Relaxed structures from a DFT study of the reaction Ru(dmbd)(CO)3* → Ru(dmbd)(CO)2* + CO* on Ru(0001) precovered with 10.1 H per nm²

They can include metastable forms and reference structures, such as a clean host or a free molecule. Learned potentials proposed many of the starting structures, and made any amorphous part.

A slab (H16Ru100), relaxed in rev-vdW-DF2 with the first 50 atoms held:
116
Lattice="13.5531 0 0 -6.7765 11.7373 0 0 0 25" pbc="T T F"
Ru 0 1.565 6
Ru 2.711 1.565 6
Ru 5.421 1.565 6
Ru 8.132 1.565 6
Ru 10.842 1.565 6
Ru -1.355 3.912 6
Ru 1.355 3.912 6
Ru 4.066 3.912 6
Ru 6.777 3.912 6
Ru 9.487 3.912 6
Ru -2.711 6.26 6
Ru 0 6.26 6
Ru 2.711 6.26 6
Ru 5.421 6.26 6
Ru 8.132 6.26 6
Ru -4.066 8.607 6
Ru -1.355 8.607 6
Ru 1.355 8.607 6
Ru 4.066 8.607 6
Ru 6.776 8.607 6
Ru -5.421 10.955 6
Ru -2.711 10.955 6
Ru 0 10.955 6
Ru 2.711 10.955 6
Ru 5.421 10.955 6
Ru 1.355 0.782 8.138
Ru 4.066 0.782 8.138
Ru 6.777 0.782 8.138
Ru 9.487 0.782 8.138
Ru 12.198 0.782 8.138
Ru 0 3.13 8.138
Ru 2.711 3.13 8.138
Ru 5.421 3.13 8.138
Ru 8.132 3.13 8.138
Ru 10.843 3.13 8.138
Ru -1.355 5.477 8.138
Ru 1.355 5.477 8.138
Ru 4.066 5.477 8.138
Ru 6.777 5.477 8.138
Ru 9.487 5.477 8.138
Ru -2.711 7.825 8.138
Ru 0 7.825 8.138
Ru 2.711 7.825 8.138
Ru 5.421 7.825 8.138
Ru 8.132 7.825 8.138
Ru -4.066 10.172 8.138
Ru -1.355 10.172 8.138
Ru 1.355 10.172 8.138
Ru 4.066 10.172 8.138
Ru 6.777 10.172 8.138
Ru -0.003 1.565 10.263
Ru 2.712 1.566 10.268
Ru 5.423 1.563 10.271
Ru 8.134 1.564 10.27
Ru 10.849 1.562 10.263
Ru -1.354 3.912 10.259
Ru 1.357 3.912 10.264
Ru 4.066 3.914 10.268
Ru 6.777 3.912 10.264
Ru 9.488 3.913 10.265
Ru -2.712 6.256 10.263
Ru 0.001 6.26 10.262
Ru 2.712 6.262 10.265
Ru 5.426 6.26 10.266
Ru 8.132 6.266 10.25
Ru -4.068 8.606 10.258
Ru -1.355 8.608 10.268
Ru 1.36 8.603 10.263
Ru 4.073 8.609 10.26
Ru 6.778 8.607 10.271
Ru 5.423 10.948 10.261
Ru -5.423 10.953 10.258
Ru -2.71 10.955 10.268
Ru 0.002 10.953 10.271
Ru 2.716 10.953 10.259
Ru 12.202 0.741 12.346
Ru 6.802 5.498 12.341
Ru 9.45 5.495 12.342
Ru 2.75 7.842 12.345
Ru 5.421 7.833 12.326
Ru 8.123 7.819 12.325
Ru 4.074 10.169 12.324
Ru 6.768 10.169 12.325
Ru 1.337 0.756 12.362
Ru 4.066 0.78 12.391
Ru 6.784 0.779 12.395
Ru 9.507 0.753 12.363
Ru 0 3.107 12.389
Ru 2.717 3.126 12.391
Ru 5.44 3.144 12.392
Ru 8.132 3.147 12.363
Ru 10.823 3.121 12.392
Ru -1.373 5.49 12.388
Ru 1.376 5.487 12.391
Ru 4.081 5.511 12.366
Ru -2.742 7.82 12.362
Ru 0.019 7.838 12.392
Ru -4.098 10.152 12.361
Ru -1.356 10.174 12.392
Ru 1.391 10.168 12.363
H 1.333 2.333 13.423
H 12.19 2.328 13.412
H 4.066 2.354 13.43
H 6.782 2.372 13.433
H 9.508 2.356 13.425
H -0.007 4.695 13.402
H 2.712 4.718 13.425
H 5.448 4.747 13.418
H 10.819 4.707 13.41
H -1.375 7.037 13.415
H 1.377 7.054 13.421
H -2.764 9.361 13.421
H 0.02 9.379 13.426
H -4.118 11.703 13.421
H -1.358 11.735 13.438
H 1.404 11.711 13.433
